Relaxed structures: R-3m MgCN2(01-12) on P21/c Ba3P14(010)

4 cells of MgCN2(01-12) on 1 of Ba3P14(010), with [2-1-10] along [100]; the film is strained by +0.9% and −1.5% in the plane and +1.1% along its normal. The learned potential PET-MAD placed the film on the substrate, for up to three pairs of terminations. DFT then relaxed up to 6 Å on each side of the interface, with the rest of the substrate held and the rest of the film rigid, and the same atoms of each slab alone.

The interface (9 Ba, 28 C, 28 Mg, 56 N and 42 P atoms), relaxed in r2SCAN+rVV10:
163
Lattice="6.5364 0 0 -0.0787 9.9853 0 0 0 51.84" pbc="T T F"
P 4.263 3.497 6.669
P 5.753 2.147 7.554
P 4.533 0.358 7.901
P 2.745 3.337 8.16
Ba 4.973 5.82 8.681
P 2.938 1.266 8.996
P 5.939 3.013 9.594
P 3.857 2.959 10.169
Ba 6.534 0.029 10.406
P 2.52 6.875 10.452
P 0.498 6.824 11.158
P 3.567 8.584 11.448
Ba 1.342 3.729 12.327
P 3.822 6.453 12.25
P 2.104 9.506 12.73
P 0.879 7.731 13.134
P 5.725 1.393 13.269
P 2.417 6.385 13.902
P 4.187 2.739 14.037
P 5.412 4.513 14.442
P 0.589 1.471 14.911
Ba 4.557 8.749 14.874
P 0.321 3.589 15.731
P 3.825 1.83 16.007
P 5.85 1.869 16.726
Ba 3.229 4.993 16.834
P 0.608 8.117 16.942
P 2.633 8.155 17.661
P 6.136 6.396 17.937
Ba 1.901 1.236 18.794
P 5.869 8.515 18.758
P 1.046 5.472 19.227
P 2.271 7.247 19.631
P 4.04 3.6 19.766
P 0.733 8.593 20.399
P 5.579 2.254 20.534
P 4.333 0.489 20.939
P 2.622 3.555 21.396
Ba 5.197 6.159 21.411
P 2.862 1.426 22.204
P 5.926 3.099 22.571
P 3.877 3.117 23.239
P 2.788 7.41 23.183
Ba -0.041 9.834 23.266
P 0.866 6.799 23.949
P 3.433 9.153 24.479
P 4.225 7.093 24.889
Ba 1.374 3.848 25.431
P 1.881 9.553 25.873
P 1.136 7.462 26.037
P 2.971 6.356 26.457
N 1.801 3.456 28.19
N 5.133 3.444 28.298
N 5.111 8.432 28.567
C 1.784 4.534 28.796
C 5.118 4.558 28.806
Mg 3.488 2.164 28.935
N 1.809 8.429 28.873
C 5.07 9.591 28.902
Mg 0.19 2.157 28.994
Mg 0.167 7.138 29.022
Mg 3.478 7.123 28.95
C 1.785 9.615 29.07
N 1.84 0.85 29.293
N 5.106 0.792 29.265
N 5.106 5.672 29.332
N 1.766 5.605 29.385
N 3.485 2.492 31.029
N 0.206 2.485 31.061
N 0.158 7.419 31.145
N 3.467 7.415 31.11
Mg 1.849 1.101 31.522
Mg 5.108 1.085 31.511
Mg 5.077 6.063 31.549
C 0.188 3.593 31.577
C 3.464 3.595 31.555
Mg 1.81 6.077 31.554
C 3.433 8.549 31.561
C 0.145 8.557 31.582
N 0.133 9.702 32.019
N 3.398 9.689 32.012
N 0.171 4.7 32.086
N 3.44 4.699 32.075
N 1.845 1.547 33.654
N 5.114 1.547 33.654
N 1.806 6.539 33.654
N 5.074 6.539 33.654
Mg 0.215 0.138 34.197
Mg 3.483 0.138 34.197
C 1.828 2.634 34.199
C 5.096 2.634 34.199
Mg 0.175 5.131 34.197
Mg 3.444 5.131 34.197
C 1.789 7.627 34.199
C 5.057 7.627 34.199
N 1.811 3.722 34.742
N 5.079 3.722 34.742
N 1.772 8.715 34.742
N 5.04 8.715 34.742
N 0.22 0.523 36.293
N 3.488 0.523 36.293
N 0.18 5.516 36.293
N 3.448 5.516 36.293
C 0.202 1.611 36.838
C 3.47 1.611 36.838
Mg 1.818 4.107 36.836
Mg 5.086 4.107 36.836
C 0.163 6.603 36.838
C 3.431 6.603 36.838
Mg 1.778 9.1 36.836
Mg 5.046 9.1 36.836
N 0.185 2.699 37.381
N 3.453 2.699 37.381
N 0.145 7.691 37.381
N 3.414 7.691 37.381
N 1.822 4.492 38.932
N 5.091 4.492 38.932
N 1.783 9.485 38.932
N 5.051 9.485 38.932
C 1.844 0.587 39.477
C 5.112 0.587 39.477
Mg 0.192 3.083 39.475
Mg 3.46 3.083 39.475
C 1.805 5.58 39.477
C 5.073 5.58 39.477
Mg 0.152 8.076 39.475
Mg 3.42 8.076 39.475
N 1.827 1.675 40.02
N 5.095 1.675 40.02
N 1.788 6.668 40.02
N 5.056 6.668 40.02
N 0.193 3.531 41.611
N 3.462 3.531 41.611
N 0.154 8.524 41.611
N 3.422 8.524 41.611
Mg 1.829 2.154 42.144
Mg 5.097 2.154 42.144
C 0.174 4.655 42.085
C 3.442 4.655 42.085
Mg 1.79 7.146 42.144
Mg 5.058 7.146 42.144
C 0.135 9.648 42.085
C 3.403 9.648 42.085
N 0.193 0.782 42.565
N 3.461 0.782 42.565
N 0.154 5.774 42.565
N 3.422 5.774 42.565
N 1.829 2.479 44.366
N 5.098 2.479 44.366
N 1.79 7.472 44.366
N 5.058 7.472 44.366
Mg 0.193 1.067 44.675
Mg 3.462 1.067 44.675
Mg 0.154 6.06 44.675
Mg 3.422 6.06 44.675
C 1.807 3.643 44.787
C 5.075 3.643 44.787
C 1.768 8.636 44.787
C 5.036 8.636 44.787
N 1.785 4.789 45.172
N 5.053 4.789 45.172
N 1.746 9.782 45.172
N 5.014 9.782 45.172

The strained slab of R-3m MgCN2(01-12) alone (28 C, 28 Mg and 56 N atoms), relaxed in r2SCAN+rVV10:
112
Lattice="6.5364 0 0 -0.0787 9.9853 0 0 0 30.24" pbc="T T F"
N 1.859 3.431 6.77
N 5.127 3.431 6.77
N 1.818 8.424 6.77
N 5.086 8.424 6.77
C 1.837 4.578 7.164
C 5.105 4.578 7.164
C 1.798 9.571 7.164
C 5.066 9.571 7.164
Mg 0.223 2.163 7.289
Mg 3.492 2.163 7.289
Mg 0.182 7.156 7.289
Mg 3.45 7.156 7.289
N 1.856 0.751 7.582
N 5.124 0.751 7.582
N 1.815 5.744 7.582
N 5.083 5.744 7.582
N 0.224 2.454 9.385
N 3.492 2.454 9.385
N 0.183 7.447 9.385
N 3.451 7.447 9.385
Mg 1.856 1.082 9.812
Mg 5.124 1.082 9.811
Mg 1.816 6.074 9.812
Mg 5.084 6.074 9.812
C 0.202 3.578 9.86
C 3.47 3.578 9.86
C 0.162 8.571 9.86
C 3.43 8.571 9.86
N 0.18 4.705 10.333
N 3.448 4.705 10.334
N 0.141 9.698 10.334
N 3.409 9.698 10.334
N 1.855 1.552 11.937
N 5.123 1.552 11.937
N 1.816 6.545 11.937
N 5.084 6.545 11.937
Mg 0.224 0.143 12.479
Mg 3.493 0.143 12.479
C 1.838 2.64 12.481
C 5.106 2.64 12.481
Mg 0.185 5.136 12.479
Mg 3.453 5.136 12.479
C 1.798 7.632 12.481
C 5.066 7.632 12.481
N 1.821 3.727 13.025
N 5.089 3.727 13.025
N 1.781 8.72 13.025
N 5.049 8.72 13.025
N 0.229 0.528 14.575
N 3.497 0.528 14.575
N 0.19 5.521 14.575
N 3.458 5.521 14.575
C 0.212 1.616 15.12
C 3.48 1.616 15.12
Mg 1.827 4.112 15.118
Mg 5.095 4.112 15.118
C 0.172 6.609 15.12
C 3.441 6.609 15.12
Mg 1.788 9.105 15.118
Mg 5.056 9.105 15.118
N 0.195 2.704 15.664
N 3.463 2.704 15.664
N 0.155 7.697 15.664
N 3.423 7.697 15.664
N 1.832 4.497 17.214
N 5.1 4.497 17.214
N 1.793 9.49 17.214
N 5.061 9.49 17.214
C 1.854 0.592 17.759
C 5.122 0.592 17.759
Mg 0.201 3.089 17.757
Mg 3.469 3.089 17.757
C 1.814 5.585 17.759
C 5.083 5.585 17.759
Mg 0.162 8.081 17.757
Mg 3.43 8.081 17.757
N 1.837 1.68 18.302
N 5.105 1.68 18.302
N 1.797 6.673 18.302
N 5.066 6.673 18.302
N 0.203 3.536 19.893
N 3.471 3.536 19.893
N 0.164 8.529 19.893
N 3.432 8.529 19.893
Mg 1.839 2.159 20.426
Mg 5.107 2.159 20.426
C 0.184 4.661 20.368
C 3.452 4.661 20.368
Mg 1.799 7.152 20.426
Mg 5.067 7.152 20.426
C 0.144 9.653 20.368
C 3.413 9.653 20.368
N 0.203 0.787 20.847
N 3.471 0.787 20.847
N 0.163 5.78 20.847
N 3.432 5.78 20.847
N 1.839 2.485 22.648
N 5.107 2.485 22.648
N 1.8 7.477 22.648
N 5.068 7.477 22.648
Mg 0.203 1.073 22.957
Mg 3.471 1.073 22.957
Mg 0.164 6.066 22.957
Mg 3.432 6.066 22.957
C 1.817 3.648 23.07
C 5.085 3.648 23.07
C 1.777 8.641 23.07
C 5.046 8.641 23.07
N 1.795 4.795 23.455
N 5.063 4.795 23.455
N 1.755 9.787 23.455
N 5.024 9.787 23.455
